Relaxed structures from a DFT study of SiH2(NHtBu)2 adsorbed on bare Mo(110)

They can include metastable forms and reference structures, such as a clean host or a free molecule. Learned potentials proposed many of the starting structures, and made any amorphous part.

A slab (C8H22Mo88N2Si), relaxed in vdW-DF2 with the first 44 atoms held:
121
Lattice="13.3105 0 0 -6.2638 12.1802 0 0 0 31.8308" pbc="T T F"
Mo 6.656 0 5.134
Mo 9.395 0.553 5.134
Mo 12.136 1.107 5.134
Mo 1.566 1.661 5.134
Mo 4.306 2.215 5.134
Mo 7.047 2.768 5.134
Mo 9.787 3.322 5.134
Mo -0.782 3.875 5.134
Mo 1.957 4.43 5.134
Mo 4.698 4.983 5.134
Mo 7.438 5.536 5.134
Mo -3.132 6.09 5.134
Mo -0.391 6.643 5.134
Mo 2.349 7.198 5.134
Mo 5.09 7.751 5.134
Mo 7.829 8.305 5.134
Mo -2.741 8.858 5.134
Mo 0 9.412 5.134
Mo 2.74 9.966 5.134
Mo 5.481 10.52 5.134
Mo -5.09 11.073 5.134
Mo -2.349 11.626 5.134
Mo 0 0 7.417
Mo 2.74 0.553 7.417
Mo 5.481 1.107 7.417
Mo 8.222 1.661 7.417
Mo 10.962 2.215 7.417
Mo 0.391 2.768 7.417
Mo 3.132 3.322 7.417
Mo 5.872 3.875 7.417
Mo 8.613 4.43 7.417
Mo -1.957 4.983 7.417
Mo 0.783 5.536 7.417
Mo 3.523 6.09 7.417
Mo 6.264 6.643 7.417
Mo 9.004 7.198 7.417
Mo -1.566 7.751 7.417
Mo 1.175 8.305 7.417
Mo 3.915 8.858 7.417
Mo 6.656 9.412 7.417
Mo -3.915 9.966 7.417
Mo -1.175 10.52 7.417
Mo 1.566 11.073 7.417
Mo 4.306 11.626 7.417
Mo 6.656 0.002 9.71
Mo 9.395 0.552 9.72
Mo 12.145 1.108 9.724
Mo 1.569 1.663 9.713
Mo 4.309 2.217 9.704
Mo 7.046 2.768 9.711
Mo 9.784 3.318 9.722
Mo -0.783 3.875 9.722
Mo 1.957 4.429 9.715
Mo 4.701 4.982 9.705
Mo 7.444 5.547 9.725
Mo -3.121 6.075 9.69
Mo -0.393 6.652 9.719
Mo 2.351 7.196 9.713
Mo 5.101 7.757 9.729
Mo 7.843 8.317 9.713
Mo -2.754 8.85 9.742
Mo -0.003 9.417 9.713
Mo 2.739 9.958 9.717
Mo 5.465 10.528 9.691
Mo -5.099 11.059 9.739
Mo -2.364 11.615 9.716
Mo -0.007 0.025 11.892
Mo 2.748 0.573 11.899
Mo 5.492 1.108 11.895
Mo 8.222 1.66 11.915
Mo 10.955 2.217 11.91
Mo 0.394 2.778 11.913
Mo 3.129 3.332 11.901
Mo 5.872 3.869 11.905
Mo 8.611 4.409 11.899
Mo -1.952 4.975 11.89
Mo 0.782 5.535 11.909
Mo 3.514 6.09 11.908
Mo 6.215 6.599 11.917
Mo -1.537 7.749 11.893
Mo 1.177 8.306 11.918
Mo 3.893 8.85 11.906
Mo -1.154 10.522 11.903
Mo 1.566 11.07 11.907
Mo 4.296 11.629 11.887
Mo 8.995 7.172 11.962
Mo 6.64 9.403 11.962
Mo -3.844 10.055 12.047
H 9.096 7.231 13.83
H 6.715 9.542 13.817
Si 7.914 8.392 14.031
N -4.112 9.633 14.49
H 3.141 0.095 14.586
H -3.227 9.139 14.618
H -5.673 11.95 14.675
H 6.653 4.919 14.822
N 6.988 7.626 15.305
H 6.036 7.98 15.35
H 9.01 5.648 15.418
H -2.051 11.138 15.411
C -3.012 11.657 15.482
C -4.181 10.661 15.63
C -5.52 11.425 15.624
H 5.257 5.56 15.698
C 6.309 5.276 15.796
H 6.939 10.764 15.793
H 3.287 0.146 16.346
C 7.164 6.483 16.264
C 8.646 6.057 16.362
H -5.508 12.175 16.418
H 6.377 4.449 16.509
H 9.287 6.896 16.646
H -3.078 9.349 16.997
C -4.02 9.906 16.974
H 8.748 5.282 17.124
H 8.469 9.209 17.126
H 5.617 7.279 17.593
C 6.655 6.939 17.657
H -4.01 10.616 17.806
H 7.258 7.757 18.053
H 6.693 6.109 18.368

A slab (C8H22Mo88N2Si), relaxed in rev-vdW-DF2 with the first 44 atoms held:
121
Lattice="12.98 0 0 -6.1082 11.8777 0 0 0 31.0403" pbc="T T F"
Mo 6.49 0 5.006
Mo 9.162 0.54 5.006
Mo 11.834 1.079 5.006
Mo 1.527 1.62 5.006
Mo 4.199 2.16 5.006
Mo 6.872 2.7 5.006
Mo 9.544 3.239 5.006
Mo -0.763 3.779 5.006
Mo 1.909 4.32 5.006
Mo 4.581 4.859 5.006
Mo 7.253 5.399 5.006
Mo -3.054 5.939 5.006
Mo -0.382 6.478 5.006
Mo 2.291 7.019 5.006
Mo 4.963 7.559 5.006
Mo 7.635 8.098 5.006
Mo -2.673 8.638 5.006
Mo 0 9.178 5.006
Mo 2.673 9.719 5.006
Mo 5.345 10.258 5.006
Mo -4.963 10.798 5.006
Mo -2.291 11.338 5.006
Mo 0 0 7.232
Mo 2.672 0.54 7.232
Mo 5.345 1.079 7.232
Mo 8.017 1.62 7.232
Mo 10.69 2.16 7.232
Mo 0.381 2.7 7.232
Mo 3.054 3.239 7.232
Mo 5.726 3.779 7.232
Mo 8.399 4.32 7.232
Mo -1.909 4.859 7.232
Mo 0.764 5.399 7.232
Mo 3.435 5.939 7.232
Mo 6.108 6.478 7.232
Mo 8.78 7.019 7.232
Mo -1.527 7.559 7.232
Mo 1.145 8.098 7.232
Mo 3.818 8.638 7.232
Mo 6.49 9.178 7.232
Mo -3.818 9.719 7.232
Mo -1.146 10.258 7.232
Mo 1.527 10.798 7.232
Mo 4.199 11.338 7.232
Mo 6.901 2.668 9.423
Mo 2.266 7.04 9.434
Mo 9.174 0.528 9.47
Mo 11.833 1.081 9.467
Mo 1.542 1.633 9.48
Mo 4.204 2.165 9.489
Mo 9.548 3.25 9.473
Mo -0.758 3.779 9.47
Mo 1.922 4.32 9.485
Mo 4.584 4.851 9.454
Mo 7.249 5.398 9.491
Mo -3.056 5.944 9.467
Mo -0.385 6.471 9.469
Mo 4.957 7.547 9.488
Mo 7.621 8.087 9.478
Mo -2.676 8.639 9.465
Mo -0.006 9.178 9.478
Mo 2.675 9.724 9.478
Mo 5.347 10.255 9.472
Mo -4.966 10.8 9.458
Mo -2.292 11.337 9.468
Mo 0.377 11.871 9.476
Mo 12.972 0.004 11.607
Mo 2.655 0.519 11.605
Mo 5.314 1.049 11.633
Mo 8.005 1.608 11.589
Mo 10.701 2.169 11.609
Mo 0.388 2.709 11.613
Mo 5.751 3.747 11.595
Mo 8.441 4.343 11.625
Mo -1.901 4.861 11.62
Mo 0.732 5.392 11.615
Mo 3.398 5.952 11.572
Mo 8.786 7.018 11.616
Mo -1.537 7.557 11.615
Mo 1.13 8.111 11.576
Mo 3.828 8.666 11.618
Mo 6.492 9.188 11.605
Mo -3.819 9.716 11.612
Mo -1.158 10.243 11.608
Mo 1.522 10.802 11.623
Mo 4.194 11.348 11.605
Mo 3.023 3.179 11.779
Mo 6.152 6.523 11.758
H 7.305 3.186 12.704
H 3.359 5.948 13.421
Si 4.601 4.831 13.486
H 4.696 1.101 13.898
H 4.54 8.517 14.023
N 3.424 3.626 14.192
N 5.763 6.028 14.207
H 2.224 1.179 14.253
H 7.061 8.418 14.297
H 6.665 5.556 14.356
H 2.543 4.089 14.457
H 5.791 2.314 14.664
C 4.897 1.694 14.82
H 3.468 7.448 14.987
C 4.42 7.997 14.997
C 2.425 1.633 15.239
C 3.668 2.524 15.187
C 5.62 7.093 15.266
C 6.907 7.922 15.27
H 1.531 2.212 15.521
H 7.79 7.288 15.46
H 5.106 0.962 15.614
H 4.365 8.777 15.771
H 2.562 0.824 15.971
H 6.862 8.696 16.051
C 3.899 3.145 16.573
H 4.841 3.708 16.596
C 5.445 6.428 16.638
H 4.489 5.89 16.692
H 3.074 3.825 16.841
H 6.262 5.718 16.839
H 3.953 2.358 17.339
H 5.452 7.188 17.433

A slab (C8H22Mo88N2Si), relaxed in vdW-DF2 with the first 44 atoms held:
121
Lattice="13.3105 0 0 -6.2638 12.1802 0 0 0 31.8308" pbc="T T F"
Mo 6.656 0 5.134
Mo 9.395 0.553 5.134
Mo 12.136 1.107 5.134
Mo 1.566 1.661 5.134
Mo 4.306 2.215 5.134
Mo 7.047 2.768 5.134
Mo 9.787 3.322 5.134
Mo -0.782 3.875 5.134
Mo 1.957 4.43 5.134
Mo 4.698 4.983 5.134
Mo 7.438 5.536 5.134
Mo -3.132 6.09 5.134
Mo -0.391 6.643 5.134
Mo 2.349 7.198 5.134
Mo 5.09 7.751 5.134
Mo 7.829 8.305 5.134
Mo -2.741 8.858 5.134
Mo 0 9.412 5.134
Mo 2.74 9.966 5.134
Mo 5.481 10.52 5.134
Mo -5.09 11.073 5.134
Mo -2.349 11.626 5.134
Mo 0 0 7.417
Mo 2.74 0.553 7.417
Mo 5.481 1.107 7.417
Mo 8.222 1.661 7.417
Mo 10.962 2.215 7.417
Mo 0.391 2.768 7.417
Mo 3.132 3.322 7.417
Mo 5.872 3.875 7.417
Mo 8.613 4.43 7.417
Mo -1.957 4.983 7.417
Mo 0.783 5.536 7.417
Mo 3.523 6.09 7.417
Mo 6.264 6.643 7.417
Mo 9.004 7.198 7.417
Mo -1.566 7.751 7.417
Mo 1.175 8.305 7.417
Mo 3.915 8.858 7.417
Mo 6.656 9.412 7.417
Mo -3.915 9.966 7.417
Mo -1.175 10.52 7.417
Mo 1.566 11.073 7.417
Mo 4.306 11.626 7.417
Mo 9.401 0.543 9.716
Mo 12.132 1.108 9.711
Mo 1.583 1.677 9.723
Mo 4.316 2.224 9.734
Mo 7.074 2.746 9.673
Mo 9.791 3.332 9.72
Mo -0.778 3.874 9.713
Mo 1.97 4.434 9.735
Mo 4.682 4.961 9.715
Mo 7.432 5.53 9.736
Mo -3.131 6.094 9.707
Mo -0.391 6.637 9.716
Mo 2.334 7.213 9.687
Mo 5.085 7.738 9.724
Mo 7.824 8.303 9.708
Mo -2.742 8.859 9.713
Mo -0.002 9.412 9.723
Mo 2.744 9.969 9.723
Mo 5.481 10.517 9.713
Mo -5.095 11.073 9.705
Mo -2.352 11.624 9.71
Mo 0.384 12.175 9.717
Mo 13.294 0.001 11.894
Mo 2.722 0.529 11.902
Mo 5.46 1.074 11.898
Mo 8.19 1.656 11.9
Mo 10.969 2.226 11.897
Mo 0.383 2.779 11.902
Mo 8.645 4.465 11.918
Mo -1.957 4.985 11.919
Mo 0.76 5.535 11.898
Mo 3.519 6.104 11.924
Mo 6.311 6.675 11.926
Mo 9.014 7.2 11.911
Mo -1.57 7.749 11.909
Mo 1.164 8.315 11.888
Mo 3.921 8.882 11.895
Mo 6.654 9.422 11.909
Mo -3.919 9.958 11.906
Mo -1.185 10.504 11.911
Mo 1.563 11.08 11.912
Mo 4.294 11.635 11.912
Mo 5.866 3.867 11.976
Mo 3.097 3.244 12.081
H 7.514 3.3 13.021
H 3.538 6.018 13.82
Si 4.666 4.858 14.011
H 2.534 0.935 14.528
N 3.345 3.646 14.518
H 5.041 1.408 14.632
H 2.47 4.142 14.706
H 5.887 8.348 14.952
H 6.617 5.332 15.194
N 5.643 5.617 15.255
C 2.381 1.515 15.444
H 1.386 1.967 15.39
C 4.869 1.921 15.584
C 3.479 2.586 15.618
H 3.582 7.501 15.552
H 5.672 2.647 15.731
H 7.331 7.691 15.735
C 6.276 7.938 15.888
H 2.399 0.815 16.284
C 5.47 6.68 16.306
H 4.934 1.173 16.377
C 3.982 7.06 16.468
H 3.369 6.197 16.733
H 6.214 8.714 16.657
C 3.27 3.279 16.989
H 2.295 3.775 17.028
H 4.045 4.021 17.17
H 3.882 7.8 17.265
H 7.088 5.86 17.528
C 6.04 6.149 17.647
H 3.305 2.542 17.794
H 5.486 5.276 17.998
H 5.988 6.921 18.419
